Relaxed structures from a DFT study of these cases:
- (cyclopentadienyl)tris(dimethylamido)hafnium adsorbed on a full inhibitor layer of butylphosphonic acid (bound by BuPO3H2 + OH* → PC4H10O3* + H2O; 3.4 per nm²) on amorphous SiO2 with 4.1 OH per nm²
- the reaction [C4H9O3P]H* + HfCp(NMe2)3 → [C4H9O3P]Hf(C5H5)(NMe2)2* + HNMe2 (HfCp(NMe2)3 = (cyclopentadienyl)tris(dimethylamido)hafnium) at a full inhibitor layer of butylphosphonic acid (bound by BuPO3H2 + OH* → PC4H10O3* + H2O; 3.4 per nm²) on amorphous SiO2 with 4.1 OH per nm²
- the reaction O-H* + HfCp(NMe2)3 → O-Hf(C5H5)(NMe2)2* + HNMe2 (HfCp(NMe2)3 = (cyclopentadienyl)tris(dimethylamido)hafnium) at a full inhibitor layer of butylphosphonic acid (bound by BuPO3H2 + OH* → PC4H10O3* + H2O; 3.4 per nm²) on amorphous SiO2 with 4.1 OH per nm²
- (cyclopentadienyl)tris(dimethylamido)hafnium adsorbed on a full inhibitor layer of butylphosphonic acid (bound by BuPO3H2 + OH* → PC4H10O3* + H2O; 3.4 per nm²), less one molecule per cell, on amorphous SiO2 with 4.1 OH per nm²
- the reaction O-H* + HfCp(NMe2)3 → O-Hf(C5H5)(NMe2)2* + HNMe2 (HfCp(NMe2)3 = (cyclopentadienyl)tris(dimethylamido)hafnium) at a full inhibitor layer of butylphosphonic acid (bound by BuPO3H2 + OH* → PC4H10O3* + H2O; 3.4 per nm²), less one molecule per cell, on amorphous SiO2 with 4.1 OH per nm²
- the reaction [C4H9O3P]H* + HfCp(NMe2)3 → [C4H9O3P]Hf(C5H5)(NMe2)2* + HNMe2 (HfCp(NMe2)3 = (cyclopentadienyl)tris(dimethylamido)hafnium) at a full inhibitor layer of butylphosphonic acid (bound by BuPO3H2 + OH* → PC4H10O3* + H2O; 3.4 per nm²), less one molecule per cell, on amorphous SiO2 with 4.1 OH per nm²

They can include metastable forms and reference structures, such as a clean host or a free molecule. Learned potentials proposed many of the starting structures, and made any amorphous part.

A slab (C29H73HfN2O70P5Si29), relaxed in r2SCAN+rVV10 with the first 34 atoms held:
209
Lattice="12.0481 0 0 -0.1842 12.0409 0 0 0 32.5" pbc="T T F"
H 6.495 8.504 6
H 1.397 2.37 6.221
H 5.891 4.253 6.189
H 11.44 11.547 6.236
O 0.269 11.591 6.618
O 0.771 2.226 6.933
O 8.161 3.645 7.092
H 10.633 4.226 7.212
Si 6.606 3.958 7.436
Si 6.571 8.685 7.449
Si 0.771 0.764 7.654
O 7.192 10.182 7.744
H 2.94 4.14 7.884
Si 9.444 3.98 8.027
O 5.941 2.668 8.148
O 7.549 7.546 8.092
O 5.076 8.57 8.086
O 2.237 0.405 8.21
O 6.488 5.182 8.481
O 9.145 0.083 8.704
O 11.695 0.874 8.784
O 9.067 5.368 8.81
O 3.884 10.753 8.875
O 9.703 2.679 8.951
Si 7.654 6.183 8.968
Si 7.948 10.878 9.001
Si 3.326 0.06 9.347
Si 10.2 1.178 9.301
Si 4.285 9.267 9.312
O 8.806 9.659 9.647
O 2.968 8.441 9.835
O 6.863 11.426 10.101
O 5.329 9.28 10.562
O 2.308 11.819 10.685
Si 2.999 4.296 9.331
O 3.03 5.892 9.458
O 4.477 1.159 9.662
Si 5.362 2.516 9.67
O 4.36 3.732 9.994
O 1.772 3.626 10.157
O 7.306 6.482 10.508
Si 2.859 7.022 10.566
O 6.511 2.645 10.826
O 10.324 1.084 10.902
Si 9.205 9.483 11.207
O 1.406 6.793 11.253
O 10.694 10.03 11.401
O 11.718 3.235 11.596
O 4.135 7.035 11.581
Si 1.282 3.316 11.675
O 9.035 7.972 11.739
Si 7.107 11.477 11.718
O 9.031 3.146 11.805
Si 7.693 7.08 11.947
Si 4.993 8.388 11.923
Si 10.438 2.315 11.964
Si 7.586 2.436 12.029
Si 2.014 0.323 12.121
O 7.919 0.863 12.055
O 8.187 10.359 12.097
O 2.012 1.954 12.207
O 0.311 11.895 12.277
O 6.44 7.963 12.514
O 1.664 4.591 12.645
Si 1.12 6.126 12.703
Si 11.466 10.631 12.68
O 5.89 11.298 12.789
O 4.02 9.251 12.887
O 8.054 5.889 12.958
O 0.388 9.408 13.113
O 11.623 6.181 13.233
O 2.731 11.619 13.248
O 10.728 1.726 13.425
O 7.058 2.757 13.543
H 4.615 5.015 13.744
O 1.867 7.165 13.721
O 10.434 11.166 13.807
Si 3.351 10.287 13.94
O 5.167 5.753 14.031
Si 1.114 8.524 14.246
Si 5.908 11.336 14.431
Si 10.287 0.577 14.484
O 9.258 4.136 14.508
Si 8.53 5.55 14.456
O 8.741 0.932 14.763
Si 11.254 6.567 14.783
O 2.258 9.488 14.848
Si 7.424 1.857 14.87
O 6.217 0.781 15.017
O 9.644 6.681 14.96
O 7.081 10.351 14.972
O 4.502 10.755 14.961
O -0.093 7.983 15.2
H 9.745 3.866 15.356
O 7.241 5.74 15.439
P 5.664 5.56 15.534
H 3.085 6.967 15.724
O 11.241 0.802 15.771
O 11.956 5.484 15.752
H 5.36 7.909 15.834
H 8.772 8.051 15.799
O 5.214 4.304 16.146
H 11.634 10.307 16.081
O 7.504 2.737 16.221
O 9.268 10.717 16.228
O 8.032 8.465 16.28
P 7.963 10.042 16.259
O 1.038 3.447 16.448
C 5.108 7.015 16.414
O 10.517 3.584 16.623
C 3.601 6.924 16.684
H 1.05 2.451 16.838
P 11.831 4.274 16.765
H 1.149 10.596 16.862
C 0.065 10.645 17
P 11.873 0.345 17.141
H 3.366 5.945 17.111
H 3.413 8.998 17.235
H 5.694 7.065 17.338
O 1.057 1.174 17.364
H 1.988 8.037 17.554
C 3.083 8.023 17.609
H 3.23 3.196 17.663
H 6.097 9.71 17.676
C 6.974 10.366 17.709
H 6.619 11.402 17.686
H 4.268 0.324 17.773
P 7.613 2.607 17.792
H 11.832 8.7 17.819
H 8.843 4.613 17.88
H 7.1 4.894 17.891
H 9.953 1.026 18.142
C 11.666 9.735 18.142
O 8.647 1.632 18.226
O 10.831 0.501 18.265
O 6.227 2.195 18.322
C 7.9 4.293 18.328
H 10.59 9.85 18.285
C -0.068 5.014 18.391
H 11.326 5.894 18.425
H 4.071 10.716 18.399
H 0.963 5.362 18.519
H 2.626 11.745 18.548
C 3.722 11.738 18.596
C 3.302 3.399 18.721
H 4.802 5.032 18.757
H 8.4 9.191 18.836
C 7.822 10.114 18.961
C 3.501 7.836 19.062
H 8.548 10.928 19.053
H 4.589 7.804 19.172
H 10.562 3.691 19.323
C 4.138 4.382 19.306
H 1.427 9.952 19.275
H 0.149 3.104 19.363
C 11.596 4.009 19.477
H 3.105 6.901 19.464
C 0.348 9.966 19.457
H 1.95 1.891 19.632
H 3.138 8.651 19.689
C 2.635 2.715 19.768
C 7.924 4.454 19.844
H 0.11 10.966 19.836
N 4.405 0.172 19.876
Hf 4.996 2.103 19.92
H 9.118 6.247 19.889
H 7.391 6.542 19.853
H 0.283 7.915 20.15
H 6.352 9.118 20.173
C 6.999 10.001 20.235
H 8.695 3.81 20.277
H 6.975 4.113 20.279
C 8.16 5.892 20.29
H 6.331 10.863 20.316
C -0.005 8.912 20.497
H 7.305 0.951 20.56
C 3.996 4.305 20.707
H 10.967 8.898 20.689
C 11.777 4.562 20.883
H 4.065 10.363 20.879
C 3.071 3.268 20.997
H 0.765 4.898 21.005
H 11.147 5.45 21.012
C 3.751 11.411 20.982
H 2.651 11.414 21.054
H 4.518 4.914 21.43
H 8.578 9.05 21.368
H 0.502 9.092 21.447
C 7.898 9.9 21.459
C 7.179 1.354 21.574
H 8.515 10.796 21.561
N 5.966 2.151 21.692
H 8.076 1.955 21.78
H 0.037 2.644 21.837
H 10.411 3.18 21.847
C 8.147 6.013 21.807
C 11.444 3.523 21.944
H 4.154 11.792 21.923
H 2.761 2.949 21.981
H 8.341 7.032 22.141
H 7.177 5.708 22.209
H 7.172 0.503 22.268
H 8.905 5.364 22.254
H 7.325 9.774 22.38
C 5.876 2.76 22.994
H 11.573 3.917 22.954
H 4.954 3.331 23.097
H 6.724 3.436 23.184
H 5.892 2 23.789

A slab (C27H71HfN3O68P4Si29), relaxed in r2SCAN+rVV10 with the first 34 atoms held:
203
Lattice="12.0481 0 0 -0.1842 12.0409 0 0 0 32.5" pbc="T T F"
H 6.495 8.504 6
H 1.397 2.37 6.221
H 5.891 4.253 6.189
H 11.44 11.547 6.236
O 0.269 11.591 6.618
O 0.771 2.226 6.933
O 8.161 3.645 7.092
H 10.633 4.226 7.212
Si 6.606 3.958 7.436
Si 6.571 8.685 7.449
Si 0.771 0.764 7.654
O 7.192 10.182 7.744
H 2.94 4.14 7.884
Si 9.444 3.98 8.027
O 5.941 2.668 8.148
O 7.549 7.546 8.092
O 5.076 8.57 8.086
O 2.237 0.405 8.21
O 6.488 5.182 8.481
O 9.145 0.083 8.704
O 11.695 0.874 8.784
O 9.067 5.368 8.81
O 3.884 10.753 8.875
O 9.703 2.679 8.951
Si 7.654 6.183 8.968
Si 7.948 10.878 9.001
Si 3.326 0.06 9.347
Si 10.2 1.178 9.301
Si 4.285 9.267 9.312
O 8.806 9.659 9.647
O 2.968 8.441 9.835
O 6.863 11.426 10.101
O 5.329 9.28 10.562
O 2.308 11.819 10.685
Si 3.002 4.308 9.337
O 2.982 5.9 9.506
O 4.469 1.167 9.661
Si 5.358 2.52 9.664
O 4.374 3.75 9.985
O 1.79 3.614 10.165
O 7.305 6.474 10.508
Si 2.845 7.039 10.614
O 6.533 2.631 10.791
O 10.357 1.107 10.901
Si 9.195 9.475 11.212
O 1.423 6.821 11.375
O 10.68 10.026 11.433
O 11.738 3.289 11.592
O 4.139 7.047 11.608
Si 1.307 3.334 11.688
O 9.023 7.966 11.74
Si 7.104 11.501 11.705
O 9.05 3.175 11.774
Si 10.462 2.364 11.931
Si 4.994 8.407 11.931
O 7.969 0.871 12.033
Si 7.611 2.446 11.988
Si 7.684 7.065 11.953
Si 2.019 0.315 12.129
O 8.169 10.358 12.107
O 1.991 1.946 12.209
O 0.317 11.874 12.322
O 6.44 7.966 12.511
O 1.714 4.584 12.675
Si 11.461 10.613 12.715
O 5.866 11.355 12.734
Si 1.187 6.122 12.832
O 4.007 9.278 12.869
O 8.005 5.869 12.971
O 0.382 9.389 13.145
O 2.76 11.646 13.254
O 10.748 1.779 13.404
O 7.083 2.783 13.485
O 11.738 6.105 13.473
O 1.944 7.183 13.834
O 10.383 11.185 13.811
Si 3.387 10.314 13.951
H 7.86 10.169 14.245
H 3.301 2.703 14.324
Si 1.151 8.554 14.301
Si 10.266 0.632 14.42
Si 5.957 11.331 14.392
Si 8.559 5.676 14.479
O 9.33 4.27 14.584
O 8.74 0.995 14.787
Si 7.384 1.893 14.823
O 9.61 6.89 14.786
Si 11.204 6.68 14.92
O 2.28 9.55 14.868
O 7.17 10.385 14.882
O 4.564 10.75 14.944
O 6.208 0.799 14.955
H 4.323 6.648 15.036
H 0.991 2.422 15.198
O 5.163 7.108 15.161
O -0.05 8.068 15.273
C 3.1 2.838 15.387
H 9.672 3.89 15.417
O 7.276 5.751 15.465
H 3.012 3.913 15.58
H 1.957 1.029 15.66
O 11.142 0.676 15.794
C 1.836 2.107 15.821
H 3.965 2.475 15.944
O 7.358 2.896 16.097
O 11.608 5.675 16.146
P 6.088 6.409 16.259
H 7.226 8.44 16.388
O 10.35 2.862 16.804
O 5.328 5.402 17.035
P 10.894 1.497 17.13
C 6.858 7.737 17.145
H 3.746 0.37 17.174
H 1.632 10.838 17.15
C 1.525 2.383 17.291
H 1.266 3.438 17.405
H 5.32 3.818 17.528
H 4.514 10.984 17.547
H 2.093 5.78 17.571
H 7.744 7.306 17.624
H 5.044 8.795 17.641
P 7.093 2.678 17.655
P 11.218 6.008 17.689
O 9.894 6.654 17.747
H 0.483 7.913 17.745
H 2.655 9.506 17.681
O 5.546 2.887 17.821
H 10.921 3.891 17.792
C 0.431 1.523 17.94
H 2.436 2.221 17.88
H 8.596 4.542 17.864
H 0.751 0.482 18.043
O 9.954 0.643 18.015
H 8.956 0.911 18.043
C 2.059 10.358 18.046
H 6.948 10.363 17.999
C 3.941 11.798 18.006
O 7.514 1.318 18.087
C 5.956 8.457 18.146
O 11.351 4.607 18.368
C 0.484 7.013 18.365
C 7.891 4.033 18.522
C 1.879 6.387 18.459
H 2.62 7.194 18.458
H 4.818 0.365 18.583
H 1.229 9.956 18.633
H 7.103 4.758 18.748
C 6.662 9.654 18.783
N 2.867 11.276 18.825
H 5.645 7.751 18.923
H 0.234 1.872 18.959
H 3.713 4.317 19.039
H 8.665 8.81 19
H 0.136 7.329 19.355
H 5.943 10.183 19.417
H 9.474 3.005 19.565
C 7.885 9.274 19.608
H 1.365 4.725 19.731
C 2.079 5.554 19.721
H 4.227 5.839 19.746
H 10.88 10.612 19.67
H 4.14 2.056 19.79
C 8.58 3.586 19.814
C 3.5 5.028 19.838
H 4.019 9.05 20.044
H 9.422 5.548 20.062
H 8.319 10.158 20.081
H 7.929 2.91 20.379
H 7.617 8.567 20.4
H 0.093 9.584 20.395
H 10.817 0.882 20.578
H 1.835 6.178 20.588
C 11.488 10.442 20.57
C 3.849 1.616 20.731
C 8.968 4.775 20.687
H 3.668 4.524 20.79
Hf 2.267 11.516 20.77
N 0.216 11.62 20.938
H 3.385 7.707 21.014
C 3.676 8.767 21.04
H 5.498 0.172 21.124
H 8.059 5.217 21.11
H 1.928 2.637 21.182
C 4.571 0.628 21.441
C 11.542 0.625 21.366
H 10.866 4.009 21.374
N 2.569 9.606 21.441
H 10.796 10.161 21.38
C 2.683 1.918 21.466
H 0.03 1.532 21.64
H 4.535 8.842 21.729
C 9.926 4.374 21.799
H 10.951 0.308 22.239
H 9.508 3.574 22.416
H 10.16 5.215 22.454
C 3.854 0.327 22.626
C 2.682 1.121 22.639
H 1.62 8.13 22.618
C 1.998 9.161 22.696
H 1.161 9.801 22.987
H 1.918 1.112 23.401
H 3.96 11.65 23.378
H 2.734 9.17 23.517

A slab (C27H71HfN3O68P4Si29), relaxed in r2SCAN+rVV10 with the first 34 atoms held:
203
Lattice="12.0481 0 0 -0.1842 12.0409 0 0 0 32.5" pbc="T T F"
H 6.495 8.504 6
H 1.397 2.37 6.221
H 5.891 4.253 6.189
H 11.44 11.547 6.236
O 0.269 11.591 6.618
O 0.771 2.226 6.933
O 8.161 3.645 7.092
H 10.633 4.226 7.212
Si 6.606 3.958 7.436
Si 6.571 8.685 7.449
Si 0.771 0.764 7.654
O 7.192 10.182 7.744
H 2.94 4.14 7.884
Si 9.444 3.98 8.027
O 5.941 2.668 8.148
O 7.549 7.546 8.092
O 5.076 8.57 8.086
O 2.237 0.405 8.21
O 6.488 5.182 8.481
O 9.145 0.083 8.704
O 11.695 0.874 8.784
O 9.067 5.368 8.81
O 3.884 10.753 8.875
O 9.703 2.679 8.951
Si 7.654 6.183 8.968
Si 7.948 10.878 9.001
Si 3.326 0.06 9.347
Si 10.2 1.178 9.301
Si 4.285 9.267 9.312
O 8.806 9.659 9.647
O 2.968 8.441 9.835
O 6.863 11.426 10.101
O 5.329 9.28 10.562
O 2.308 11.819 10.685
Si 3.009 4.295 9.331
O 3.01 5.89 9.464
O 4.471 1.164 9.659
Si 5.364 2.515 9.669
O 4.378 3.744 9.992
O 1.797 3.6 10.157
O 7.317 6.464 10.516
Si 2.855 7.023 10.572
O 6.522 2.624 10.813
O 10.348 1.103 10.901
Si 9.193 9.481 11.212
O 1.409 6.8 11.278
O 10.674 10.033 11.452
O 11.725 3.283 11.566
O 4.143 7.028 11.572
Si 1.293 3.315 11.674
O 9.032 7.97 11.738
Si 7.091 11.492 11.71
O 9.031 3.163 11.791
Si 10.45 2.361 11.93
Si 4.994 8.385 11.922
O 7.962 0.857 12.038
Si 7.597 2.427 12.017
Si 7.696 7.071 11.956
Si 2.013 0.296 12.135
O 8.159 10.35 12.108
O 1.971 1.93 12.215
O 0.322 11.831 12.338
O 6.445 7.966 12.503
O 1.695 4.585 12.642
Si 1.145 6.122 12.731
O 5.852 11.349 12.739
Si 11.439 10.599 12.752
O 4.01 9.238 12.882
O 8.061 5.907 12.993
O 0.283 9.347 13.246
O 11.665 6.157 13.299
O 2.748 11.605 13.253
O 10.766 1.783 13.396
O 7.061 2.736 13.522
O 1.907 7.161 13.739
H 4.509 5.242 13.789
O 10.382 11.191 13.85
Si 3.37 10.274 13.954
O 5.15 5.906 14.072
H 7.86 10.16 14.244
Si 1.125 8.483 14.323
Si 10.307 0.658 14.445
Si 5.946 11.292 14.4
Si 8.538 5.59 14.501
O 9.205 4.139 14.563
O 8.764 0.944 14.778
Si 7.415 1.841 14.854
Si 11.28 6.497 14.861
O 2.262 9.492 14.865
O 7.126 10.29 14.854
O 6.237 0.747 14.991
O 9.68 6.663 15.004
O 4.541 10.723 14.952
O 0.001 7.868 15.329
H 9.623 3.888 15.444
O 7.226 5.809 15.466
P 5.654 5.656 15.56
O 11.23 0.813 15.765
O 11.925 5.314 15.769
H 3.07 6.987 15.943
H 5.382 7.982 15.979
O 5.162 4.369 16.09
O 7.482 2.767 16.178
H 11.132 10.167 16.387
C 5.138 7.064 16.525
H 0.718 10.739 16.736
O 10.315 3.661 16.822
O 0.816 3.375 16.947
C 3.647 6.978 16.871
P 11.643 4.321 16.975
C 11.75 10.667 17.139
P 11.3 0.295 17.271
H 5.232 3.123 17.289
H 3.451 6.01 17.344
H 3.367 9.069 17.332
H 0.59 2.459 17.385
H 5.751 7.067 17.431
H 6.845 11.264 17.364
H 5.565 10.043 17.457
P 7.233 2.684 17.742
O 9.856 0.072 17.775
C 3.179 8.097 17.8
O 5.682 2.481 17.893
H 8.614 4.573 17.928
H 2.09 8.015 17.905
H 9.168 0.802 18.009
O 0.116 1.232 18.04
H 6.903 5.013 17.965
C 6.074 10.84 18.023
H -0.089 8.821 18.192
H 5.349 11.63 18.224
H 8.452 9.787 18.258
O 7.996 1.604 18.41
C 7.643 4.313 18.355
H 0.667 5.843 18.43
H 10.965 6.083 18.424
H 7.271 8.48 18.413
C 11.742 9.865 18.443
C 11.752 5.321 18.457
C 7.688 9.363 18.929
H 10.734 9.875 18.87
H 1.699 10.358 19.024
H 4.897 8.281 19.133
C 3.832 8.042 19.174
N 6.665 10.331 19.245
H 3.724 0.689 19.323
C 0.701 10.351 19.478
H 3.721 7.048 19.619
H 0.326 3.649 19.669
H 10.658 3.969 19.734
C 11.638 4.458 19.717
H 0.486 11.388 19.748
H 8.191 8.999 19.83
C 7.686 4.387 19.88
H 9.008 6.079 19.923
H 3.392 8.763 19.864
H 7.309 6.5 19.96
H 3.806 11.12 20.017
C 3.915 0.146 20.26
H 8.424 3.672 20.257
H 6.72 4.092 20.301
H 9.304 11.633 20.305
H 4.796 2.632 20.421
C 8.043 5.789 20.357
H 0.924 8.434 20.47
C 0.703 9.475 20.722
H 3.03 0.266 20.904
N 5.124 0.615 20.919
C 11.844 5.25 21.002
H 0.767 5.757 20.961
H 11.09 6.043 21.073
Hf 6.282 11.143 21.092
H 8.195 1.743 21.192
H 11.777 9.498 21.218
C 8.743 11.694 21.226
C 4.998 1.999 21.297
H 6.264 8.125 21.284
H 1.452 9.808 21.444
C 8.244 0.793 21.7
H 5.911 2.358 21.771
C 8.1 5.894 21.873
H 4.166 2.149 22.004
H 4.729 7.643 22.015
N 5.134 9.719 22.04
C 5.572 8.348 22.102
H 8.878 9.627 22.058
C 8.503 10.638 22.138
H 0.514 3.594 22.198
C 11.781 4.356 22.232
H 8.388 6.896 22.197
H 10.823 3.835 22.291
H 8.823 5.187 22.288
H 7.126 5.674 22.315
C 7.596 0.448 22.915
H 3.872 11.06 23.04
H 6.088 8.112 23.05
H 3.322 9.374 23.067
C 4.211 10.024 23.108
H 11.909 4.929 23.151
C 7.686 11.132 23.185
H 6.978 1.099 23.516
H 7.321 10.564 24.028
H 4.659 9.881 24.108

A slab (C27H71HfN3O68P4Si29), relaxed in r2SCAN+rVV10 with the first 34 atoms held:
203
Lattice="12.0481 0 0 -0.1842 12.0409 0 0 0 32.5" pbc="T T F"
H 6.495 8.504 6
H 1.397 2.37 6.221
H 5.891 4.253 6.189
H 11.44 11.547 6.236
O 0.269 11.591 6.618
O 0.771 2.226 6.933
O 8.161 3.645 7.092
H 10.633 4.226 7.212
Si 6.606 3.958 7.436
Si 6.571 8.685 7.449
Si 0.771 0.764 7.654
O 7.192 10.182 7.744
H 2.94 4.14 7.884
Si 9.444 3.98 8.027
O 5.941 2.668 8.148
O 7.549 7.546 8.092
O 5.076 8.57 8.086
O 2.237 0.405 8.21
O 6.488 5.182 8.481
O 9.145 0.083 8.704
O 11.695 0.874 8.784
O 9.067 5.368 8.81
O 3.884 10.753 8.875
O 9.703 2.679 8.951
Si 7.654 6.183 8.968
Si 7.948 10.878 9.001
Si 3.326 0.06 9.347
Si 10.2 1.178 9.301
Si 4.285 9.267 9.312
O 8.806 9.659 9.647
O 2.968 8.441 9.835
O 6.863 11.426 10.101
O 5.329 9.28 10.562
O 2.308 11.819 10.685
Si 3 4.307 9.339
O 2.971 5.899 9.509
O 4.469 1.168 9.661
Si 5.359 2.521 9.665
O 4.375 3.753 9.985
O 1.791 3.606 10.166
O 7.302 6.477 10.507
Si 2.843 7.04 10.616
O 6.533 2.633 10.793
O 10.36 1.105 10.902
Si 9.198 9.474 11.211
O 1.424 6.827 11.385
O 10.687 10.019 11.431
O 11.741 3.284 11.601
O 4.142 7.044 11.604
Si 1.309 3.331 11.691
O 9.024 7.964 11.739
Si 7.105 11.499 11.704
O 9.054 3.172 11.779
Si 10.464 2.359 11.937
Si 4.993 8.406 11.931
O 7.968 0.87 12.03
Si 7.613 2.445 11.989
Si 7.682 7.067 11.951
Si 2.023 0.312 12.132
O 8.174 10.359 12.106
O 1.993 1.944 12.215
O 0.323 11.866 12.329
O 6.439 7.968 12.512
O 1.718 4.584 12.675
Si 11.468 10.602 12.715
O 5.866 11.351 12.731
Si 1.192 6.121 12.839
O 4.001 9.274 12.866
O 7.998 5.868 12.968
O 0.389 9.379 13.145
O 2.767 11.644 13.256
O 10.751 1.768 13.408
O 7.087 2.779 13.487
O 11.746 6.096 13.486
O 1.951 7.179 13.842
O 10.387 11.171 13.811
Si 3.389 10.309 13.953
H 7.877 10.184 14.243
H 3.263 2.78 14.328
Si 1.157 8.55 14.308
Si 10.268 0.617 14.421
Si 5.962 11.326 14.389
Si 8.554 5.692 14.479
O 9.326 4.287 14.59
O 8.739 0.975 14.777
Si 7.388 1.881 14.821
O 9.608 6.911 14.765
O 6.204 0.796 14.95
Si 11.197 6.683 14.923
O 2.281 9.551 14.874
O 7.178 10.384 14.875
O 4.572 10.738 14.942
H 4.305 6.62 15.039
H 0.956 2.466 15.207
O 5.133 7.101 15.167
O -0.045 8.065 15.279
C 3.064 2.902 15.393
H 9.662 3.903 15.423
O 7.271 5.782 15.464
H 1.94 1.077 15.647
H 2.963 3.974 15.598
O 11.131 0.651 15.804
C 1.808 2.153 15.823
H 3.933 2.542 15.946
O 7.387 2.873 16.101
O 11.562 5.688 16.167
P 6.081 6.432 16.263
H 7.141 8.506 16.368
O 10.366 2.86 16.775
H 3.657 0.34 17.132
P 10.889 1.495 17.128
O 5.35 5.419 17.06
C 6.827 7.785 17.132
H 1.544 10.791 17.239
C 1.503 2.406 17.298
H 1.228 3.457 17.426
H 5.353 3.867 17.5
H 4.445 10.958 17.481
H 1.986 5.889 17.585
H 7.742 7.387 17.58
P 7.083 2.649 17.655
P 11.119 6.013 17.699
O 9.779 6.625 17.718
H 4.978 8.75 17.701
H 2.612 9.48 17.737
O 5.546 2.92 17.786
H 10.89 3.894 17.784
H 0.31 7.965 17.789
C 0.425 1.52 17.941
H 2.419 2.251 17.878
H 8.128 4.794 17.868
H 0.762 0.483 18.025
O 9.939 0.667 18.031
H 8.937 0.902 18.038
H 6.833 10.408 17.974
C 3.896 11.781 17.954
O 7.455 1.274 18.084
C 2.026 10.332 18.119
C 5.928 8.462 18.167
O 11.276 4.617 18.382
C 0.341 7.057 18.398
H 4.803 0.356 18.486
C 7.943 3.948 18.535
C 1.757 6.478 18.481
H 2.47 7.31 18.486
H 8.922 3.547 18.805
C 6.593 9.698 18.774
H 1.235 9.933 18.761
N 2.867 11.271 18.836
H 0.229 1.854 18.966
H 3.68 4.485 19.009
H 5.687 7.742 18.959
H 8.624 8.918 18.967
H -0.02 7.347 19.391
H 5.865 10.203 19.416
H 6.233 4.835 19.505
H 4.097 2.128 19.61
C 7.849 9.386 19.579
H 1.316 4.782 19.737
C 1.997 5.638 19.731
H 4.127 6.017 19.74
C 7.198 4.409 19.792
C 3.441 5.171 19.824
H 8.257 6.273 19.892
H 10.967 10.429 19.907
H 3.936 8.957 20.019
H 8.271 10.3 20.002
H 6.978 3.55 20.438
H 7.621 8.706 20.405
H 10.848 0.767 20.589
C 3.843 1.736 20.583
C 7.998 5.451 20.566
H 1.74 6.243 20.609
H 0.253 9.526 20.669
H 3.645 4.658 20.765
C 11.616 10.368 20.795
Hf 2.355 11.585 20.793
H 8.95 5.014 20.888
H 5.567 0.399 21.025
H 1.89 2.701 21.015
N 0.305 11.605 21.018
C 3.715 8.772 21.072
H 3.337 7.743 21.17
C 4.625 0.83 21.335
C 2.68 2.033 21.325
C 11.601 0.609 21.378
H 6.289 6.445 21.458
H 0.06 1.557 21.556
H 4.667 8.813 21.629
N 2.747 9.729 21.553
H 10.965 10.138 21.653
C 7.228 5.978 21.77
H 11.047 0.347 22.294
H 7.805 6.724 22.319
C 2.742 1.315 22.546
H 6.977 5.171 22.463
C 3.948 0.575 22.555
H 1.823 8.42 22.933
C 2.306 9.41 22.895
H 1.576 10.145 23.248
H 1.995 1.322 23.327
H 4.103 11.961 23.345
H 3.142 9.388 23.615
